Relaxed crystal structures

Tb2SeF4 (R-3m), relaxed in r2SCAN:
{"group": "R-3m", "cell": {"a": 3.958, "c": 22.318}, "sites": [["Tb", "6c", 0, 0, 0.2419], ["Se", "3a", 0, 0, 0], ["F", "6c", 0, 0, 0.14], ["F", "6c", 0, 0, 0.4316]]}

SrTbF5 (C2/c), relaxed in r2SCAN:
{"group": "C2/c", "cell": {"a": 4.294, "b": 15.701, "c": 5.691, "beta": 93.19}, "sites": [["Sr", "4e", 0, 0.177, 0.25], ["Tb", "4e", 0, 0.4237, 0.25], ["F", "4e", 0, 0.8749, 0.25], ["F", "8f", 0.0078, 0.3102, -0.0002], ["F", "8f", 0.2365, 0.4613, 0.6033]]}

NaTbSe4 (P4/nbm), relaxed in r2SCAN:
{"group": "P4/nbm", "origin": 2, "cell": {"a": 6.212, "c": 7.562}, "sites": [["Na", "2a", 0.25, 0.25, 0], ["Tb", "2b", 0.25, 0.25, 0.5], ["Se", "8m", 0.1136, 0.8864, 0.2687]]}

SrTbF5 (P21/c), relaxed in r2SCAN:
{"group": "P2_1/c", "cell": {"a": 8.704, "b": 5.899, "c": 7.881, "beta": 76.9}, "sites": [["Tb", "4e", 0.1602, 0.2802, 0.2098], ["Sr", "4e", 0.6408, 0.2494, 0.0896], ["F", "4e", 0.3815, 0.0325, 0.1543], ["F", "4e", 0.3852, 0.4932, 0.1538], ["F", "4e", 0.1648, 0.4519, 0.4787], ["F", "4e", 0.1652, 0.0484, 0.4387], ["F", "4e", 0.086, 0.6642, 0.2284]]}

SrTbF5 (P21/c), relaxed in r2SCAN:
{"group": "P2_1/c", "cell": {"a": 7.922, "b": 5.852, "c": 8.237, "beta": 92.25}, "sites": [["Tb", "4e", 0.1429, 0.2192, 0.1106], ["Sr", "4e", 0.6393, 0.2361, 0.1321], ["F", "4e", 0.3859, 0.0038, 0.1431], ["F", "4e", 0.3508, 0.4907, 0.0949], ["F", "4e", 0.2519, 0.3231, 0.3622], ["F", "4e", 0.0475, -0.0125, 0.3141], ["F", "4e", 0.1071, 0.8436, 0.0173]]}
